Relaxed surfaces of YTlSe2 (R-3m)

Miller indices refer to the conventional cell with roughly a = 4.1 Å, c = 23.0 Å. A slab's termination, or an adsorbate's site, needn't be the most stable one. Unless it was free, the lattice is the bulk crystal's, which may come from another functional.

A (0001) slab (8 Se, 4 Tl and 4 Y atoms), relaxed in r2SCAN+rVV10:
16
Lattice="4.0846 0 0 0 7.0747 0 0 0 30.5292" pbc="T T F"
Tl 0 0.075 7.88
Se 0 2.361 9.785
Se 2.042 5.902 9.752
Y 2.042 1.196 11.377
Y 0 4.697 11.381
Se 2.042 3.555 12.996
Se 0 7.057 12.984
Tl 2.042 5.915 15.239
Tl 0 2.339 15.29
Se 2.042 1.197 17.545
Se 0 4.699 17.533
Y 2.042 3.557 19.149
Y 0 7.058 19.153
Se 2.042 5.893 20.744
Se 0 2.352 20.777
Tl 2.042 1.104 22.649

A (0001) slab (12 Se, 6 Tl and 6 Y atoms), relaxed in r2SCAN+rVV10 with the first 10 atoms held:
24
Lattice="4.0846 0 0 0 7.0747 0 0 0 38.1438" pbc="T T F"
Tl 0 2.358 15.265
Tl 2.042 5.896 15.265
Se 2.042 1.179 17.484
Se 0 4.716 17.484
Y 0 0 19.072
Y 2.042 3.537 19.072
Se 0 2.358 20.66
Se 2.042 5.896 20.66
Tl 2.042 1.179 22.879
Tl 0 4.716 22.879
Tl 0 0.081 7.88
Se 2.042 5.898 9.746
Se 0 2.359 9.784
Y 2.042 1.191 11.378
Y 0 4.699 11.376
Se 2.042 3.554 12.99
Se 0 7.054 12.989
Se 0 0.02 25.155
Se 2.042 3.521 25.154
Y 0 2.375 26.768
Y 2.042 5.884 26.766
Se 2.042 1.176 28.397
Se 0 4.715 28.359
Tl 0 6.993 30.264
